Relaxed structures: Pna21 CdP2(100) on I-4 Cu2ZnSnS4(100)

2 cells of CdP2(100) on 1 of Cu2ZnSnS4(100), with [010] along [010]; the film is strained by +4.2% and −0.1% in the plane and −1.6% along its normal. The learned potential PET-MAD placed the film on the substrate, for up to three pairs of terminations. DFT then relaxed up to 6 Å on each side of the interface, with the rest of the substrate held and the rest of the film rigid, and the same atoms of each slab alone.

The strained slab of Pna21 CdP2(100) alone (16 Cd and 32 P atoms), relaxed in r2SCAN+rVV10:
48
Lattice="5.3958 0 0 0 10.7689 0 0 0 30.72" pbc="T T F"
P 1.535 1.128 6.698
P 1.535 6.513 6.698
Cd 3.378 4.768 6.995
Cd 3.378 10.152 6.995
P 0.2 0.007 8.01
P 0.201 5.392 8.009
P 2.534 2.597 8.074
P 2.534 7.982 8.074
P 1.028 3.691 9.21
P 1.028 9.076 9.21
Cd 4.599 1.868 9.534
Cd 4.599 7.252 9.534
Cd 1.892 4.543 11.438
Cd 1.892 9.927 11.438
P 3.723 1.001 11.764
P 3.723 6.385 11.764
P 5.271 5.353 12.889
P 5.271 10.738 12.889
P 2.848 2.664 12.957
P 2.848 8.049 12.957
P 4.379 3.693 14.086
P 4.379 9.077 14.086
Cd 0.818 1.868 14.4
Cd 0.818 7.253 14.4
Cd 3.518 4.56 16.324
Cd 3.518 9.944 16.324
P 1.686 1.003 16.637
P 1.686 6.387 16.637
P 2.571 2.662 17.838
P 0.154 5.354 17.764
P 2.571 8.047 17.838
P 0.154 10.739 17.764
P 1.02 3.692 18.961
P 1.02 9.076 18.961
Cd 4.587 1.844 19.283
Cd 4.587 7.228 19.283
Cd 1.904 4.56 21.171
Cd 1.904 9.944 21.171
P 3.72 0.99 21.498
P 3.72 6.374 21.498
P 5.241 5.287 22.618
P 5.241 10.672 22.618
P 2.912 2.702 22.696
P 2.912 8.086 22.696
Cd 0.695 2.063 23.692
Cd 0.695 7.447 23.692
P 4.256 3.816 23.995
P 4.256 9.2 23.995

The interface (16 Cd, 18 Cu, 32 P, 36 S, 9 Sn and 9 Zn atoms), relaxed in r2SCAN+rVV10:
120
Lattice="5.3958 0 0 0 10.7689 0 0 0 57.6" pbc="T T F"
S 1.429 9.623 6.997
S 3.938 6.584 7.062
Sn 2.661 8.156 8.31
Cu 0.255 10.191 8.704
Zn 5.148 5.97 8.761
Cu 2.686 2.675 9.529
S 1.24 1.166 9.855
S 4.138 4.163 9.907
S 1.423 6.748 10.005
S 4.058 9.38 9.985
Cu 2.729 5.372 11.282
Cu 0.019 8.05 11.266
Zn 2.709 10.719 11.279
Sn 0.029 2.676 11.37
S 4.102 6.687 12.582
S 1.262 9.462 12.62
S 3.975 1.28 12.744
S 1.463 4.11 12.716
Cu 0 0 14.008
Cu 2.698 2.692 14.008
Zn 0 5.385 14.008
Sn 2.698 8.077 14.008
S 1.393 1.3 15.279
S 3.968 4.085 15.313
S 1.305 6.684 15.436
S 4.125 9.469 15.401
Zn 2.698 0 16.706
Sn 0 2.692 16.706
Cu 2.698 5.385 16.706
Cu 0 8.077 16.706
S 4.091 6.684 17.976
S 1.27 9.469 18.011
S 4.003 1.3 18.133
S 1.428 4.085 18.099
Cu 0 0 19.404
Cu 2.698 2.692 19.404
Zn 0 5.385 19.404
Sn 2.698 8.077 19.404
S 1.393 1.3 20.674
S 3.968 4.085 20.709
S 1.305 6.684 20.831
S 4.125 9.469 20.797
Zn 2.698 0 22.102
Sn 0 2.692 22.102
Cu 2.698 5.385 22.102
Cu 0 8.077 22.102
S 4.091 6.684 23.372
S 1.27 9.469 23.407
S 4.003 1.3 23.529
S 1.428 4.085 23.495
Cu 0 0 24.8
Cu 2.698 2.692 24.8
Zn 0 5.385 24.8
Sn 2.698 8.077 24.8
S 1.4 1.281 26.076
S 3.983 4.055 26.084
S 1.301 6.673 26.212
S 4.114 9.498 26.162
Sn 0.014 2.675 27.53
Cu 2.676 5.338 27.496
Cu 0.007 8.138 27.455
Zn 2.715 0.019 27.574
S 4.068 6.736 28.618
S 1.395 9.32 28.778
S 1.456 4.02 28.911
S 3.951 1.392 28.981
Cu 5.102 10.399 29.609
Zn 5.166 5.164 29.912
Sn 2.405 7.492 30.376
S 3.965 9.338 31.243
S 3.923 4.86 31.668
Cu 2.599 10.705 32.181
Cd 4.873 3.037 33.023
P 1.325 1.171 33.426
Cd 4.84 8.366 33.386
P 1.296 6.617 33.585
P 2.889 2.193 34.578
P 0.54 4.855 34.679
P 0.442 10.345 34.743
P 2.816 7.559 34.765
P 2.075 3.849 35.82
P 2.003 9.338 35.861
Cd 3.82 0.384 36.155
Cd 3.883 5.653 36.173
Cd 1.184 3.017 38.064
Cd 1.184 8.401 38.064
P 4.749 1.174 38.39
P 4.749 6.559 38.39
P 3.202 2.206 39.515
P 3.202 7.591 39.515
P 0.229 4.895 39.583
P 0.229 10.28 39.583
P 4.093 3.867 40.712
P 4.093 9.251 40.712
Cd 2.259 0.307 41.026
Cd 2.259 5.691 41.026
Cd 4.954 3 42.95
Cd 4.954 8.384 42.95
P 1.39 1.172 43.263
P 1.39 6.557 43.263
P 2.922 2.205 44.39
P 2.922 7.589 44.39
P 0.506 4.897 44.464
P 0.506 10.281 44.464
P 2.056 3.868 45.587
P 2.056 9.252 45.587
Cd 3.885 0.331 45.909
Cd 3.885 5.716 45.909
Cd 1.172 3 47.797
Cd 1.172 8.384 47.797
P 4.752 1.185 48.124
P 4.752 6.57 48.124
P 3.232 2.272 49.244
P 3.232 7.657 49.244
P 0.165 4.858 49.322
P 0.165 10.242 49.322
Cd 2.381 0.112 50.319
Cd 2.381 5.497 50.319
P 4.216 3.744 50.621
P 4.216 9.128 50.621
